Relaxed structures from a DFT study of these cases:
- a 2-atom Mo cluster on hydroxylated monoclinic HfO2(-111), with 2.3 terminal OH and 2.3 bridging OH per nm²
- a single Mo adatom on hydroxylated monoclinic HfO2(-111), with 2.3 terminal OH and 2.3 bridging OH per nm²
- a 3-atom Mo cluster on hydroxylated monoclinic HfO2(-111), with 2.3 terminal OH and 2.3 bridging OH per nm²
- a 4-atom Mo cluster on hydroxylated monoclinic HfO2(-111), with 2.3 terminal OH and 2.3 bridging OH per nm²
- a 5-atom Mo cluster on hydroxylated monoclinic HfO2(-111), with 2.3 terminal OH and 2.3 bridging OH per nm²
- a 6-atom Mo cluster on hydroxylated monoclinic HfO2(-111), with 2.3 terminal OH and 2.3 bridging OH per nm²

They can include metastable forms and reference structures, such as a clean host or a free molecule. Learned potentials proposed many of the starting structures, and made any amorphous part.

A slab (H12Hf36Mo2O78), relaxed in r2SCAN+rVV10 with the first 45 atoms held:
128
Lattice="11.8704 0 0 -4.9449 11.0328 0 0 0 29.8" pbc="T T F"
H 5.752 0.768 2.002
H 0.146 4.445 2.002
H 6.412 8.123 2.002
O 6.536 0.736 2.554
O 0.931 4.414 2.554
O 7.197 8.091 2.554
H 7.313 2.318 2.788
H 1.708 5.995 2.788
H -3.897 9.673 2.788
O 7.826 3.063 3.194
O 2.221 6.74 3.194
O -3.384 10.418 3.194
O 10.59 0.437 3.717
O 4.985 4.115 3.717
O -0.62 7.792 3.717
O 4.18 0.523 3.891
O -1.425 4.201 3.891
O 4.84 7.878 3.891
O 1.743 1.993 4.308
Hf 9.5 2.306 4.263
O 8.008 5.67 4.308
Hf 3.895 5.984 4.263
O 2.403 9.348 4.308
Hf -1.71 9.662 4.263
Hf 6.26 0.164 4.484
O 8.253 0.694 4.527
Hf 3.756 2.563 4.467
Hf 0.655 3.842 4.484
O 2.648 4.372 4.527
Hf -1.849 6.241 4.467
Hf 6.92 7.519 4.484
O -2.957 8.05 4.527
Hf 4.416 9.918 4.467
Hf 0.508 0.409 4.787
Hf 6.773 4.087 4.787
Hf 1.168 7.764 4.787
O 5.818 2.115 5.187
O 0.212 5.793 5.187
O 6.478 9.47 5.187
O -0.556 2.245 5.378
O 5.71 5.923 5.378
O 0.105 9.6 5.378
O 8.502 3.201 5.728
O 2.897 6.879 5.728
O -2.708 10.556 5.728
O 3.702 2.77 6.434
O -1.906 6.448 6.433
O 4.359 10.126 6.438
O 6.618 0.147 6.794
O 1.009 3.824 6.783
O 7.272 7.51 6.792
O 0.207 0.299 6.942
O 6.471 3.976 6.94
O 0.862 7.654 6.938
Hf 5.497 1.978 7.298
Hf -0.113 5.653 7.295
Hf 6.139 9.341 7.309
Hf -0.268 2.278 7.548
Hf 5.996 5.957 7.547
Hf 0.393 9.634 7.546
O 4.225 0.415 7.609
O -1.382 4.091 7.61
O 4.882 7.767 7.616
O 9.629 1.681 7.686
O 4.022 5.359 7.679
O -1.589 9.038 7.678
Hf -2.694 10.858 7.745
Hf 8.512 3.493 7.752
Hf 2.903 7.171 7.753
Hf 8.372 0.112 8.006
Hf 2.757 3.796 7.984
Hf -2.849 7.47 7.979
O 8.035 5.475 8.35
O 1.774 1.798 8.352
O 2.423 9.146 8.359
O 7.24 1.95 8.509
O 1.627 5.626 8.498
O -3.973 9.311 8.519
O 4.551 3.005 8.849
O -1.062 6.681 8.845
O 5.208 10.341 8.871
O -0.269 2.556 9.573
O 5.992 6.224 9.581
O 0.365 9.894 9.578
O 8.799 3.545 9.919
O 3.191 7.188 9.915
O -2.402 10.887 9.915
O 2.428 3.665 10.084
O -3.186 7.337 10.088
O 3.072 11.008 10.101
Hf 1.471 1.696 10.511
Hf 7.737 5.356 10.504
Hf 2.117 9.031 10.509
O 5.592 1.395 10.75
O -0.012 5.075 10.737
Hf -3.609 9.298 10.744
Hf 7.59 1.931 10.812
Hf 4.493 3.217 10.814
Hf 1.983 5.604 10.809
Hf -1.112 6.886 10.808
O 6.272 8.747 10.796
Hf 5.12 10.577 10.88
O 0.252 0.105 11.003
Hf -1.261 3.475 11.036
O 6.506 3.774 11.006
Hf 4.996 7.151 11.039
O 0.892 7.45 11.004
Hf -0.596 10.833 11.046
O 9.662 1.593 11.355
O 4.061 5.25 11.407
O -1.576 8.922 11.406
O 3.261 1.669 11.572
O -2.346 5.349 11.576
O 3.897 8.983 11.553
O 0.417 2.717 12.092
O 6.678 6.37 12.113
O 1.067 10.066 12.099
H 0.928 3.457 12.515
H 1.594 10.811 12.502
H 7.185 7.07 12.565
O 7.341 1.297 12.722
O 1.694 5.018 12.732
O -3.868 8.889 12.807
H 8.128 1.195 13.269
H 2.464 4.994 13.306
H -3.032 8.815 13.279
Mo 6.507 10.306 13.72
Mo 6.675 11.003 15.594

A slab (H12Hf36Mo2O78), relaxed in PBEsol with the first 45 atoms held:
128
Lattice="11.8704 0 0 -4.9449 11.0328 0 0 0 29.8" pbc="T T F"
H 5.752 0.768 2.002
H 0.146 4.445 2.002
H 6.412 8.123 2.002
O 6.536 0.736 2.554
O 0.931 4.414 2.554
O 7.197 8.091 2.554
H 7.313 2.318 2.788
H 1.708 5.995 2.788
H -3.897 9.673 2.788
O 7.826 3.063 3.194
O 2.221 6.74 3.194
O -3.384 10.418 3.194
O 10.59 0.437 3.717
O 4.985 4.115 3.717
O -0.62 7.792 3.717
O 4.18 0.523 3.891
O -1.425 4.201 3.891
O 4.84 7.878 3.891
O 1.743 1.993 4.308
Hf 9.5 2.306 4.263
O 8.008 5.67 4.308
Hf 3.895 5.984 4.263
O 2.403 9.348 4.308
Hf -1.71 9.662 4.263
Hf 6.26 0.164 4.484
O 8.253 0.694 4.527
Hf 3.756 2.563 4.467
Hf 0.655 3.842 4.484
O 2.648 4.372 4.527
Hf -1.849 6.241 4.467
Hf 6.92 7.519 4.484
O -2.957 8.05 4.527
Hf 4.416 9.918 4.467
Hf 0.508 0.409 4.787
Hf 6.773 4.087 4.787
Hf 1.168 7.764 4.787
O 5.818 2.115 5.187
O 0.212 5.793 5.187
O 6.478 9.47 5.187
O -0.556 2.245 5.378
O 5.71 5.923 5.378
O 0.105 9.6 5.378
O 8.502 3.201 5.728
O 2.897 6.879 5.728
O -2.708 10.556 5.728
O 3.693 2.765 6.439
O -1.9 6.449 6.433
O 4.367 10.133 6.431
O 6.607 0.156 6.802
O 1.013 3.83 6.794
O 7.276 7.512 6.785
O 0.206 0.299 6.933
O 6.476 3.979 6.938
O 0.869 7.652 6.943
Hf 5.468 1.986 7.315
Hf -0.105 5.651 7.289
Hf 6.152 9.33 7.288
Hf -0.267 2.284 7.533
Hf 6 5.96 7.541
O 4.219 0.407 7.63
O -1.382 4.094 7.6
O 4.88 7.771 7.589
Hf 0.397 9.637 7.566
O 9.623 1.685 7.673
Hf 8.512 3.505 7.741
O 4.025 5.364 7.683
Hf 2.904 7.17 7.749
O -1.584 9.041 7.689
Hf -2.701 10.85 7.755
Hf 8.363 0.118 7.976
Hf 2.779 3.792 8.016
Hf -2.845 7.481 7.981
O 8.032 5.481 8.344
O 2.443 9.152 8.34
O 1.739 1.795 8.358
O 7.243 1.958 8.51
O 1.636 5.622 8.519
O -3.974 9.313 8.508
O -1.054 6.678 8.84
O 5.205 10.354 8.843
O 4.533 2.98 8.87
O -0.324 2.53 9.577
O 5.995 6.269 9.561
O 0.386 9.843 9.597
O 8.808 3.531 9.905
O 3.195 7.208 9.917
O -2.412 10.9 9.942
O 2.419 3.648 10.105
O -3.178 7.346 10.071
O 3.079 11.019 10.077
Hf 1.404 1.684 10.485
Hf 7.734 5.388 10.489
Hf 2.127 9.017 10.492
O 5.578 1.375 10.707
Hf 7.566 1.951 10.708
O -0.017 5.066 10.757
Hf 1.983 5.601 10.8
Hf -1.114 6.888 10.8
O 6.259 8.771 10.758
Hf -3.614 9.293 10.796
Hf 5.135 10.566 10.803
Hf 4.484 3.252 10.919
O 6.507 3.801 10.904
O 0.214 0.102 11.016
Hf 5.012 7.166 11.034
O 0.905 7.427 11.023
Hf -1.276 3.478 11.051
Hf -0.601 10.82 11.093
O 9.577 1.578 11.445
O 4.057 5.285 11.4
O -1.555 8.905 11.393
O 3.17 1.658 11.611
O -2.35 5.346 11.564
O 3.928 9.027 11.562
O 0.393 2.724 12.089
O 6.689 6.406 12.083
O 1.125 10.014 12.086
H 0.94 3.526 12.451
H 7.223 7.191 12.467
H 1.578 10.735 12.585
O 1.718 4.867 12.697
O 7.967 8.623 12.707
O 7.237 1.553 12.798
H 2.54 4.696 13.196
H -3.082 8.567 13.224
H 8.096 1.538 13.259
Mo 3.824 1.573 13.612
Mo 5.535 2.554 13.679

A slab (H12Hf36Mo2O78), relaxed in rev-vdW-DF2 with the first 45 atoms held:
128
Lattice="11.8704 0 0 -4.9449 11.0328 0 0 0 29.8" pbc="T T F"
H 5.752 0.768 2.002
H 0.146 4.445 2.002
H 6.412 8.123 2.002
O 6.536 0.736 2.554
O 0.931 4.414 2.554
O 7.197 8.091 2.554
H 7.313 2.318 2.788
H 1.708 5.995 2.788
H -3.897 9.673 2.788
O 7.826 3.063 3.194
O 2.221 6.74 3.194
O -3.384 10.418 3.194
O 10.59 0.437 3.717
O 4.985 4.115 3.717
O -0.62 7.792 3.717
O 4.18 0.523 3.891
O -1.425 4.201 3.891
O 4.84 7.878 3.891
O 1.743 1.993 4.308
Hf 9.5 2.306 4.263
O 8.008 5.67 4.308
Hf 3.895 5.984 4.263
O 2.403 9.348 4.308
Hf -1.71 9.662 4.263
Hf 6.26 0.164 4.484
O 8.253 0.694 4.527
Hf 3.756 2.563 4.467
Hf 0.655 3.842 4.484
O 2.648 4.372 4.527
Hf -1.849 6.241 4.467
Hf 6.92 7.519 4.484
O -2.957 8.05 4.527
Hf 4.416 9.918 4.467
Hf 0.508 0.409 4.787
Hf 6.773 4.087 4.787
Hf 1.168 7.764 4.787
O 5.818 2.115 5.187
O 0.212 5.793 5.187
O 6.478 9.47 5.187
O -0.556 2.245 5.378
O 5.71 5.923 5.378
O 0.105 9.6 5.378
O 8.502 3.201 5.728
O 2.897 6.879 5.728
O -2.708 10.556 5.728
O -1.907 6.445 6.448
O 4.359 10.127 6.446
O 3.688 2.763 6.454
O 6.61 0.153 6.817
O 1.016 3.825 6.81
O 7.279 7.508 6.801
O 0.203 0.295 6.952
O 6.472 3.973 6.958
O 0.866 7.647 6.961
Hf 5.469 1.988 7.337
Hf -0.105 5.652 7.312
Hf 6.153 9.332 7.31
Hf -0.269 2.279 7.561
O -1.384 4.091 7.633
Hf 5.999 5.956 7.568
O 4.879 7.769 7.623
Hf 0.396 9.632 7.593
O 4.218 0.404 7.654
O 9.619 1.676 7.684
O 4.024 5.352 7.699
O -1.586 9.031 7.695
Hf 8.509 3.495 7.76
Hf 2.902 7.161 7.768
Hf -2.703 10.841 7.773
Hf 8.359 0.105 8.007
Hf 2.775 3.78 8.049
Hf -2.848 7.47 8.014
O 1.744 1.788 8.391
O 8.035 5.474 8.378
O 2.443 9.145 8.372
O -3.978 9.306 8.543
O 7.236 1.95 8.552
O 1.631 5.615 8.555
O 4.54 2.981 8.913
O -1.053 6.671 8.884
O 5.209 10.351 8.886
O -0.33 2.507 9.621
O 5.986 6.245 9.606
O 0.38 9.834 9.642
O 8.813 3.52 9.942
O 3.2 7.198 9.954
O -2.408 10.886 9.98
O -3.184 7.333 10.126
O 3.074 11.005 10.128
O 2.413 3.635 10.163
Hf 1.411 1.668 10.531
Hf 7.735 5.371 10.536
Hf 2.128 9.007 10.54
O 5.575 1.361 10.775
Hf 7.565 1.937 10.773
O -0.021 5.043 10.793
O 6.258 8.748 10.798
Hf 1.978 5.59 10.869
Hf -1.116 6.875 10.859
Hf -3.616 9.279 10.868
Hf 5.137 10.554 10.86
Hf 4.48 3.236 10.98
O 6.503 3.789 10.952
O 0.216 0.091 11.077
Hf -1.283 3.46 11.111
Hf 5.004 7.15 11.094
O 0.902 7.419 11.075
Hf -0.607 10.804 11.16
O 9.581 1.56 11.506
O 4.053 5.27 11.468
O -1.555 8.889 11.465
O -2.356 5.327 11.642
O 3.923 9.011 11.64
O 3.163 1.635 11.686
O 0.388 2.694 12.168
O 6.682 6.372 12.161
O 1.126 9.986 12.159
H 0.917 3.471 12.553
H 7.204 7.129 12.573
H 1.581 10.666 12.699
O 1.699 4.935 12.794
O 7.958 8.679 12.805
O 7.246 1.616 12.881
H 2.498 4.811 13.335
H 8.094 1.591 13.361
H -3.113 8.649 13.355
Mo 3.812 1.558 13.718
Mo 5.51 2.58 13.8

A slab (H12Hf36Mo2O78), relaxed in PBEsol with the first 45 atoms held:
128
Lattice="11.8704 0 0 -4.9449 11.0328 0 0 0 29.8" pbc="T T F"
H 5.752 0.768 2.002
H 0.146 4.445 2.002
H 6.412 8.123 2.002
O 6.536 0.736 2.554
O 0.931 4.414 2.554
O 7.197 8.091 2.554
H 7.313 2.318 2.788
H 1.708 5.995 2.788
H -3.897 9.673 2.788
O 7.826 3.063 3.194
O 2.221 6.74 3.194
O -3.384 10.418 3.194
O 10.59 0.437 3.717
O 4.985 4.115 3.717
O -0.62 7.792 3.717
O 4.18 0.523 3.891
O -1.425 4.201 3.891
O 4.84 7.878 3.891
O 1.743 1.993 4.308
Hf 9.5 2.306 4.263
O 8.008 5.67 4.308
Hf 3.895 5.984 4.263
O 2.403 9.348 4.308
Hf -1.71 9.662 4.263
Hf 6.26 0.164 4.484
O 8.253 0.694 4.527
Hf 3.756 2.563 4.467
Hf 0.655 3.842 4.484
O 2.648 4.372 4.527
Hf -1.849 6.241 4.467
Hf 6.92 7.519 4.484
O -2.957 8.05 4.527
Hf 4.416 9.918 4.467
Hf 0.508 0.409 4.787
Hf 6.773 4.087 4.787
Hf 1.168 7.764 4.787
O 5.818 2.115 5.187
O 0.212 5.793 5.187
O 6.478 9.47 5.187
O -0.556 2.245 5.378
O 5.71 5.923 5.378
O 0.105 9.6 5.378
O 8.502 3.201 5.728
O 2.897 6.879 5.728
O -2.708 10.556 5.728
O 3.701 2.762 6.427
O -1.912 6.449 6.437
O 4.365 10.125 6.429
O 6.611 0.147 6.789
O 0.999 3.836 6.777
O 7.277 7.51 6.804
O 0.201 0.296 6.938
O 6.478 3.979 6.933
O 0.862 7.653 6.938
Hf 5.49 1.972 7.287
Hf -0.12 5.653 7.286
Hf 6.155 9.331 7.291
Hf 5.998 5.957 7.547
O 4.23 0.41 7.621
Hf -0.258 2.28 7.554
O -1.383 4.084 7.624
O 4.886 7.766 7.613
Hf 0.389 9.632 7.574
O 9.633 1.68 7.704
O 4.019 5.368 7.667
Hf 2.898 7.176 7.749
O -1.591 9.039 7.689
Hf 8.509 3.488 7.75
Hf -2.698 10.865 7.753
Hf 8.353 0.116 7.978
Hf 2.755 3.808 7.961
Hf -2.849 7.482 8.003
O 1.768 1.807 8.317
O 2.429 9.152 8.345
O 8.031 5.464 8.365
O 7.232 1.948 8.506
O 1.62 5.634 8.501
O -3.962 9.331 8.527
O 4.564 3.027 8.818
O -1.072 6.662 8.848
O 5.188 10.332 8.828
O -0.237 2.564 9.604
O 5.967 6.189 9.586
O 0.352 9.81 9.608
O 8.79 3.511 9.931
O 3.183 7.188 9.915
O -2.369 10.97 9.944
O 2.43 3.681 10.034
O -3.221 7.329 10.098
O 3.071 11.002 10.07
Hf 1.511 1.747 10.526
Hf 7.742 5.367 10.504
Hf 2.087 9.009 10.504
O 5.567 1.403 10.772
Hf 7.57 1.905 10.805
Hf 4.546 3.302 10.775
O -0.011 5.027 10.767
Hf 1.974 5.587 10.803
Hf -1.123 6.865 10.806
O 6.267 8.753 10.759
Hf -3.572 9.329 10.796
Hf 5.1 10.53 10.78
O 0.193 0.107 10.894
Hf -1.293 3.46 11.035
O 6.536 3.78 11.046
Hf 4.995 7.168 11.028
O 0.897 7.403 11.047
Hf -0.606 10.816 11.141
O -1.576 8.841 11.313
O 9.653 1.54 11.405
O 4.042 5.274 11.432
O -2.352 5.334 11.574
O 3.912 8.997 11.554
O 3.298 1.951 11.66
O 6.671 6.405 12.113
O 1.139 10.052 12.075
O 0.281 2.683 12.263
H 1.649 10.833 12.489
H 0.872 3.492 12.587
H 7.153 7.143 12.559
O 7.315 1.248 12.72
O 1.685 4.795 12.688
O -4.05 9.183 12.824
Mo 0.815 0.544 12.984
H 8.135 1.187 13.237
H 2.499 4.681 13.208
Mo 2.756 0.849 13.374
H -3.236 9.275 13.381

A slab (H12Hf36Mo2O78), relaxed in rev-vdW-DF2 with the first 45 atoms held:
128
Lattice="11.8704 0 0 -4.9449 11.0328 0 0 0 29.8" pbc="T T F"
H 5.752 0.768 2.002
H 0.146 4.445 2.002
H 6.412 8.123 2.002
O 6.536 0.736 2.554
O 0.931 4.414 2.554
O 7.197 8.091 2.554
H 7.313 2.318 2.788
H 1.708 5.995 2.788
H -3.897 9.673 2.788
O 7.826 3.063 3.194
O 2.221 6.74 3.194
O -3.384 10.418 3.194
O 10.59 0.437 3.717
O 4.985 4.115 3.717
O -0.62 7.792 3.717
O 4.18 0.523 3.891
O -1.425 4.201 3.891
O 4.84 7.878 3.891
O 1.743 1.993 4.308
Hf 9.5 2.306 4.263
O 8.008 5.67 4.308
Hf 3.895 5.984 4.263
O 2.403 9.348 4.308
Hf -1.71 9.662 4.263
Hf 6.26 0.164 4.484
O 8.253 0.694 4.527
Hf 3.756 2.563 4.467
Hf 0.655 3.842 4.484
O 2.648 4.372 4.527
Hf -1.849 6.241 4.467
Hf 6.92 7.519 4.484
O -2.957 8.05 4.527
Hf 4.416 9.918 4.467
Hf 0.508 0.409 4.787
Hf 6.773 4.087 4.787
Hf 1.168 7.764 4.787
O 5.818 2.115 5.187
O 0.212 5.793 5.187
O 6.478 9.47 5.187
O -0.556 2.245 5.378
O 5.71 5.923 5.378
O 0.105 9.6 5.378
O 8.502 3.201 5.728
O 2.897 6.879 5.728
O -2.708 10.556 5.728
O 3.697 2.767 6.448
O -1.912 6.443 6.448
O 4.354 10.122 6.453
O 6.62 0.146 6.81
O 1.011 3.824 6.801
O 7.275 7.509 6.809
O 0.208 0.295 6.957
O 6.47 3.972 6.956
O 0.863 7.652 6.954
Hf 5.496 1.976 7.313
Hf -0.113 5.651 7.31
Hf 6.14 9.339 7.323
O 4.221 0.413 7.636
Hf -0.266 2.276 7.574
O -1.384 4.088 7.641
Hf 5.998 5.955 7.573
O 4.879 7.766 7.646
Hf 0.395 9.633 7.575
O 9.626 1.675 7.697
O 4.02 5.354 7.693
O -1.59 9.033 7.694
Hf 8.505 3.485 7.772
Hf 2.897 7.165 7.772
Hf -2.701 10.851 7.765
Hf 8.369 0.108 8.038
Hf 2.756 3.791 8.017
Hf -2.849 7.462 8.012
O 1.771 1.794 8.387
O 8.032 5.469 8.385
O 2.419 9.143 8.396
O 7.235 1.942 8.546
O 1.624 5.62 8.534
O -3.977 9.303 8.556
O 4.557 3.001 8.886
O -1.055 6.676 8.882
O 5.216 10.345 8.906
O -0.286 2.526 9.618
O 5.978 6.202 9.62
O 0.355 9.883 9.623
O 8.798 3.527 9.96
O 3.19 7.182 9.957
O -2.41 10.88 9.957
O 2.425 3.656 10.13
O -3.188 7.321 10.132
O 3.072 10.996 10.149
Hf 1.471 1.689 10.563
Hf 7.733 5.344 10.557
Hf 2.112 9.022 10.562
O 5.592 1.38 10.796
O -0.014 5.061 10.775
O 6.263 8.734 10.806
Hf -3.609 9.282 10.802
Hf 7.589 1.919 10.878
Hf 4.492 3.205 10.863
Hf 1.983 5.597 10.87
Hf -1.117 6.872 10.858
Hf 5.118 10.552 10.924
O 0.251 0.094 11.111
Hf -1.264 3.459 11.101
O 6.505 3.764 11.078
Hf 4.997 7.136 11.098
O 0.889 7.44 11.074
Hf -0.604 10.818 11.115
O 9.659 1.57 11.445
O 4.053 5.238 11.477
O -1.584 8.908 11.475
O 3.262 1.662 11.636
O -2.348 5.334 11.644
O 3.896 8.977 11.632
O 0.427 2.724 12.147
O 6.68 6.37 12.172
O 1.067 10.054 12.168
H 0.942 3.476 12.58
H 7.187 7.106 12.609
H 1.595 10.81 12.582
O 7.317 1.291 12.8
O 1.681 5.003 12.803
O -3.923 8.803 12.849
H 8.098 1.23 13.378
H 2.453 4.975 13.391
H -3.093 8.73 13.356
Mo 6.752 10.58 13.729
Mo 0.532 0.455 15.268

A slab (H12Hf36Mo3O78), relaxed in r2SCAN+rVV10 with the first 45 atoms held:
129
Lattice="11.8704 0 0 -4.9449 11.0328 0 0 0 29.8" pbc="T T F"
H 5.752 0.768 2.002
H 0.146 4.445 2.002
H 6.412 8.123 2.002
O 6.536 0.736 2.554
O 0.931 4.414 2.554
O 7.197 8.091 2.554
H 7.313 2.318 2.788
H 1.708 5.995 2.788
H -3.897 9.673 2.788
O 7.826 3.063 3.194
O 2.221 6.74 3.194
O -3.384 10.418 3.194
O 10.59 0.437 3.717
O 4.985 4.115 3.717
O -0.62 7.792 3.717
O 4.18 0.523 3.891
O -1.425 4.201 3.891
O 4.84 7.878 3.891
O 1.743 1.993 4.308
Hf 9.5 2.306 4.263
O 8.008 5.67 4.308
Hf 3.895 5.984 4.263
O 2.403 9.348 4.308
Hf -1.71 9.662 4.263
Hf 6.26 0.164 4.484
O 8.253 0.694 4.527
Hf 3.756 2.563 4.467
Hf 0.655 3.842 4.484
O 2.648 4.372 4.527
Hf -1.849 6.241 4.467
Hf 6.92 7.519 4.484
O -2.957 8.05 4.527
Hf 4.416 9.918 4.467
Hf 0.508 0.409 4.787
Hf 6.773 4.087 4.787
Hf 1.168 7.764 4.787
O 5.818 2.115 5.187
O 0.212 5.793 5.187
O 6.478 9.47 5.187
O -0.556 2.245 5.378
O 5.71 5.923 5.378
O 0.105 9.6 5.378
O 8.502 3.201 5.728
O 2.897 6.879 5.728
O -2.708 10.556 5.728
O 3.708 2.767 6.43
O -1.905 6.452 6.434
O 4.354 10.13 6.436
O 6.627 0.154 6.809
O 1.004 3.83 6.792
O 7.274 7.507 6.79
O 6.477 3.974 6.944
O 0.862 7.654 6.937
O 0.204 0.304 6.953
Hf 5.496 1.972 7.287
Hf -0.116 5.658 7.294
Hf 6.138 9.344 7.312
Hf 5.998 5.96 7.544
Hf 0.393 9.637 7.548
O 4.227 0.412 7.598
Hf -0.275 2.286 7.6
O -1.387 4.095 7.595
O 4.88 7.758 7.592
O 9.623 1.684 7.72
Hf 8.526 3.509 7.746
O 4.022 5.353 7.677
Hf 2.907 7.17 7.745
O -1.583 9.036 7.675
Hf -2.699 10.853 7.74
Hf 8.395 0.086 8.027
Hf 2.755 3.798 7.968
Hf -2.85 7.477 7.981
O 1.788 1.801 8.335
O 8.035 5.486 8.345
O 2.417 9.136 8.356
O 7.24 1.961 8.537
O 1.62 5.631 8.507
O -3.969 9.307 8.51
O 4.552 2.979 8.84
O -1.063 6.671 8.855
O 5.173 10.284 8.864
O -0.242 2.615 9.615
O 5.994 6.237 9.581
O 0.368 9.9 9.588
O 8.803 3.59 9.938
O 3.204 7.178 9.897
O -2.361 10.875 9.895
O 2.449 3.686 10.06
O -3.188 7.359 10.092
O 3.031 10.975 10.139
Hf 1.471 1.69 10.457
Hf 7.748 5.378 10.494
Hf 2.132 9.02 10.495
Hf 7.564 1.977 10.685
O 0.245 0.105 10.794
O 5.61 1.401 10.807
Hf 4.476 3.223 10.793
O -0.006 5.106 10.837
Hf 1.981 5.615 10.779
Hf -1.11 6.905 10.818
Hf -3.605 9.321 10.757
O 6.298 8.708 10.854
Hf 5.139 10.481 10.94
O 6.487 3.79 10.962
O 0.903 7.457 10.996
Hf -0.605 10.833 11.048
O 9.649 1.555 11.108
Hf 4.992 7.123 11.058
Hf -1.29 3.526 11.182
O 4.056 5.248 11.421
O -1.581 8.931 11.432
O 3.278 1.667 11.537
O -2.359 5.404 11.579
O 3.884 8.905 11.584
O 0.636 2.791 12.088
O 6.666 6.324 12.141
O 1.06 10.025 12.126
H 1.148 3.626 12.424
H 1.599 10.654 12.627
O 1.756 4.968 12.727
H 7.168 6.967 12.661
O 7.518 1.733 12.818
O -3.855 9.28 12.862
Mo 9.63 1.377 13.175
H 2.572 4.912 13.232
H 6.951 2.317 13.332
H -2.999 9.259 13.307
Mo 6.578 10.766 13.69
Mo -0.178 1.866 13.893

A slab (H12Hf36Mo3O78), relaxed in r2SCAN+rVV10 with the first 45 atoms held:
129
Lattice="11.8704 0 0 -4.9449 11.0328 0 0 0 29.8" pbc="T T F"
H 5.752 0.768 2.002
H 0.146 4.445 2.002
H 6.412 8.123 2.002
O 6.536 0.736 2.554
O 0.931 4.414 2.554
O 7.197 8.091 2.554
H 7.313 2.318 2.788
H 1.708 5.995 2.788
H -3.897 9.673 2.788
O 7.826 3.063 3.194
O 2.221 6.74 3.194
O -3.384 10.418 3.194
O 10.59 0.437 3.717
O 4.985 4.115 3.717
O -0.62 7.792 3.717
O 4.18 0.523 3.891
O -1.425 4.201 3.891
O 4.84 7.878 3.891
O 1.743 1.993 4.308
Hf 9.5 2.306 4.263
O 8.008 5.67 4.308
Hf 3.895 5.984 4.263
O 2.403 9.348 4.308
Hf -1.71 9.662 4.263
Hf 6.26 0.164 4.484
O 8.253 0.694 4.527
Hf 3.756 2.563 4.467
Hf 0.655 3.842 4.484
O 2.648 4.372 4.527
Hf -1.849 6.241 4.467
Hf 6.92 7.519 4.484
O -2.957 8.05 4.527
Hf 4.416 9.918 4.467
Hf 0.508 0.409 4.787
Hf 6.773 4.087 4.787
Hf 1.168 7.764 4.787
O 5.818 2.115 5.187
O 0.212 5.793 5.187
O 6.478 9.47 5.187
O -0.556 2.245 5.378
O 5.71 5.923 5.378
O 0.105 9.6 5.378
O 8.502 3.201 5.728
O 2.897 6.879 5.728
O -2.708 10.556 5.728
O 3.708 2.789 6.431
O -1.922 6.447 6.431
O 4.369 10.122 6.436
O 6.615 0.149 6.783
O 1.009 3.834 6.798
O 7.283 7.508 6.806
O 6.474 3.987 6.94
O 0.866 7.659 6.944
O 0.209 0.289 6.951
Hf 5.491 1.983 7.292
Hf -0.145 5.667 7.326
Hf 6.164 9.325 7.298
Hf -0.264 2.28 7.548
Hf 0.391 9.636 7.544
O 4.218 0.423 7.591
O -1.386 4.069 7.601
Hf 6.002 5.965 7.552
O 4.886 7.77 7.611
O 9.628 1.669 7.68
Hf 8.512 3.492 7.75
O 4.024 5.369 7.685
Hf 2.906 7.18 7.746
O -1.585 9.04 7.699
Hf -2.696 10.85 7.747
Hf 8.363 0.119 7.978
Hf 2.753 3.806 7.977
Hf -2.815 7.449 8.034
O 1.794 1.808 8.327
O 2.432 9.157 8.348
O 8.025 5.471 8.379
O 7.23 1.952 8.492
O 1.635 5.642 8.526
O -3.977 9.3 8.561
O -1.11 6.609 8.842
O 4.548 3.018 8.85
O 5.205 10.312 8.868
O -0.26 2.499 9.576
O 5.993 6.246 9.603
O 0.39 9.963 9.561
O 8.793 3.504 9.899
O 3.227 7.2 9.909
O -2.404 10.916 9.903
O 8.033 0.004 10.077
O 2.427 3.683 10.092
O -3.199 7.339 10.177
Hf 1.484 1.683 10.471
Hf 7.776 5.356 10.515
Hf 2.132 9.076 10.485
O 5.607 1.454 10.729
O -0.01 5.023 10.741
Hf 7.592 1.944 10.804
Hf 4.491 3.247 10.809
Hf 1.942 5.638 10.761
Hf -3.622 9.318 10.795
Hf 5.149 10.57 10.82
O 0.918 7.497 10.851
O 6.279 8.742 10.921
O 0.242 0.092 10.973
O 6.504 3.806 11.028
Hf -1.101 6.985 10.957
Hf 4.977 7.14 11.044
Hf -0.584 10.905 11.023
Hf -1.275 3.412 11.071
O 9.658 1.536 11.42
O -1.548 9.092 11.444
O 3.96 5.274 11.494
O 3.275 1.703 11.564
O 9.508 5.158 11.634
O 3.908 9.027 11.566
O 0.454 2.608 12.101
O 1.08 10.104 12.078
O 6.62 6.314 12.156
H 1.597 10.831 12.511
O 7.298 1.387 12.736
H 0.945 3.226 12.659
H 6.484 5.65 12.841
O 1.4 5.366 12.854
O -3.673 8.924 12.886
Mo -0.733 5.643 13.112
H 7.364 8.599 13.239
H 8.072 1.374 13.305
Mo -1.873 7.96 13.517
H 2.022 5.53 13.568
Mo -1.646 6.475 15.004
